Relaxed structures: CuMn2Ge2

In CuMn2Ge2, one Ge atom in 12 (6-fold site) was replaced by Ga or As. All runs used one cell of 30 atoms, in which the atoms and the lattice relaxed.

CuMn2Ge2 (P2/c), spin-polarized, relaxed in PBEsol:
{"group": "P2/c", "cell": {"a": 3.975, "b": 6.685, "c": 4.962, "beta": 90.04}, "sites": [["Cu", "2b", 0.5, 0.5, 0], ["Ge", "2e", 0, 0.3057, 0.75], ["Ge", "2f", 0.5, 0.12, 0.25], ["Mn", "2a", 0, 0, 0], ["Mn", "2e", 0, 0.3388, 0.25]]}

Ga substituting for Ge (6-fold site) in CuMn2Ge2 (P2/c), 1 in 12, spin-polarized, relaxed in PBEsol:
30
Lattice="-4.9537 -3.9917 0 0 0 -6.6825 4.9573 -7.9879 0" pbc="T T T"
Ge -1.229 -9.968 -5.883
Ge -1.244 -6.004 -5.883
Ga -1.238 -1.996 -5.86
Ge 1.249 -7.991 -4.643
Ge -3.715 -3.992 -4.644
Ge 1.232 -3.989 -4.643
Mn -1.236 -7.986 -4.418
Mn 3.721 -7.947 -4.405
Mn -1.24 -4.033 -4.405
Cu -2.471 -1.998 -3.392
Cu -0.005 -1.995 -3.392
Cu 0.009 -9.972 -3.315
Cu -2.481 -6 -3.315
Cu 0.003 -6.003 -3.331
Cu 2.478 -5.978 -3.331
Mn 1.254 -7.99 -2.266
Mn -3.715 -3.992 -2.267
Mn 1.227 -3.991 -2.266
Ge -1.236 -7.986 -2.045
Ge 3.724 -7.996 -2.036
Ge -1.243 -3.984 -2.036
Ge 1.292 -9.979 -0.789
Ge 1.241 -5.99 -0.815
Ge 1.189 -2.001 -0.789
Mn 0.008 -11.95 -0.002
Mn 0.006 -7.986 -0.006
Mn 2.48 -7.957 -0.002
Mn -2.481 -4.022 -0.002
Mn 0.001 -4.023 -0.002
Mn 2.475 -3.995 -0.006

Ga substituting for Ge (6-fold site) in CuMn2Ge2 (P2/c), 1 in 12, spin-polarized, relaxed in r2SCAN (doubtful):
30
Lattice="-5.0901 -4.0374 0 0 0 -6.9365 5.0789 -8.0609 0" pbc="T T T"
Ge -1.276 -10.067 -6.096
Ge -1.282 -6.067 -6.096
Ga -1.273 -2.018 -6.077
Ge 1.274 -8.074 -4.798
Ge -3.819 -4.036 -4.8
Ge 1.258 -4.022 -4.798
Mn -1.279 -8.067 -4.578
Mn 3.809 -8.019 -4.57
Mn -1.277 -4.077 -4.57
Cu -2.538 -2.023 -3.535
Cu -0.009 -2.012 -3.535
Cu -0.005 -10.071 -3.44
Cu -2.553 -6.063 -3.44
Cu -0.002 -6.065 -3.442
Cu 2.534 -6.031 -3.442
Mn 1.281 -8.076 -2.361
Mn -3.819 -4.036 -2.361
Mn 1.251 -4.02 -2.361
Ge -1.279 -8.067 -2.145
Ge 3.815 -8.059 -2.136
Ge -1.283 -4.037 -2.136
Ge 1.266 -6.048 -0.868
Ge 1.347 -10.077 -0.818
Ge 1.185 -2.019 -0.818
Mn -0.008 -12.054 -0.001
Mn -0.002 -8.07 -0.007
Mn 2.539 -8.023 -0.002
Mn -2.55 -4.079 -0.001
Mn -0.007 -4.073 -0.002
Mn 2.534 -4.026 -0.007

As substituting for Ge (6-fold site) in CuMn2Ge2 (P2/c), 1 in 12, spin-polarized, relaxed in PBEsol:
30
Lattice="-4.9714 -3.9551 0 0 0 -6.6959 4.9735 -7.9128 0" pbc="T T T"
Mn -2.479 -7.909 -6.684
Mn -0.004 -7.915 -6.684
Ge 3.717 -5.954 -5.88
Ge -1.229 -5.914 -5.88
As -1.243 -1.978 -5.941
Ge 1.241 -7.919 -4.644
Ge -3.728 -3.955 -4.649
Ge 1.247 -3.949 -4.644
Mn 3.736 -7.982 -4.445
Mn -1.242 -7.912 -4.424
Mn -1.248 -3.886 -4.445
Cu -0.003 -9.906 -3.382
Cu 2.49 -5.958 -3.378
Cu -2.481 -5.918 -3.382
Cu -0.001 -5.911 -3.378
Cu 2.481 -9.881 -3.245
Cu 0.007 -1.987 -3.245
Mn 1.217 -7.897 -2.264
Mn -3.728 -3.955 -2.269
Mn 1.271 -3.972 -2.264
Ge 3.72 -7.896 -2.059
Ge -1.232 -3.972 -2.059
Ge -1.242 -7.912 -2.042
Ge 1.181 -9.893 -0.828
Ge -3.664 -5.931 -0.828
Ge 1.244 -5.934 -0.78
Mn 2.483 -7.941 -0.003
Mn -2.483 -3.93 -0.006
Mn 0.005 -3.928 -0.003
Mn -0.002 -0.025 -0.006

As substituting for Ge (6-fold site) in CuMn2Ge2 (P2/c), 1 in 12, spin-polarized, relaxed in r2SCAN (doubtful):
30
Lattice="-5.1085 -4.0117 0 0 0 -6.9718 5.0827 -7.9908 0" pbc="T T T"
Mn -2.559 -7.961 -6.955
Mn -0.026 -8.048 -6.955
As -1.279 -2.003 -6.244
Ge -1.229 -5.981 -6.077
Ge 3.753 -6.016 -6.077
Ge 1.248 -8.037 -4.807
Ge -3.834 -4.009 -4.821
Ge 1.276 -3.96 -4.807
Mn 3.822 -8.137 -4.621
Mn -1.292 -8.004 -4.596
Mn -1.298 -3.86 -4.621
Cu -0.022 -5.952 -3.658
Cu 2.546 -6.045 -3.658
Cu -0.012 -10.02 -3.538
Cu -2.572 -5.988 -3.538
Cu 2.531 -9.962 -3.218
Cu -0.007 -2.035 -3.218
Mn 1.218 -7.901 -2.358
Mn 1.306 -4.096 -2.358
Mn -3.834 -4.009 -2.381
Ge 3.795 -7.935 -2.171
Ge -1.271 -4.062 -2.171
Ge -1.292 -8.004 -2.15
Ge 1.202 -9.994 -0.923
Ge -3.787 -6.015 -0.923
Ge 1.262 -5.999 -0.722
Mn -0.027 -11.987 -0.015
Mn 2.523 -8.032 -0.005
Mn -2.557 -4.022 -0.015
Mn 0.001 -3.965 -0.005
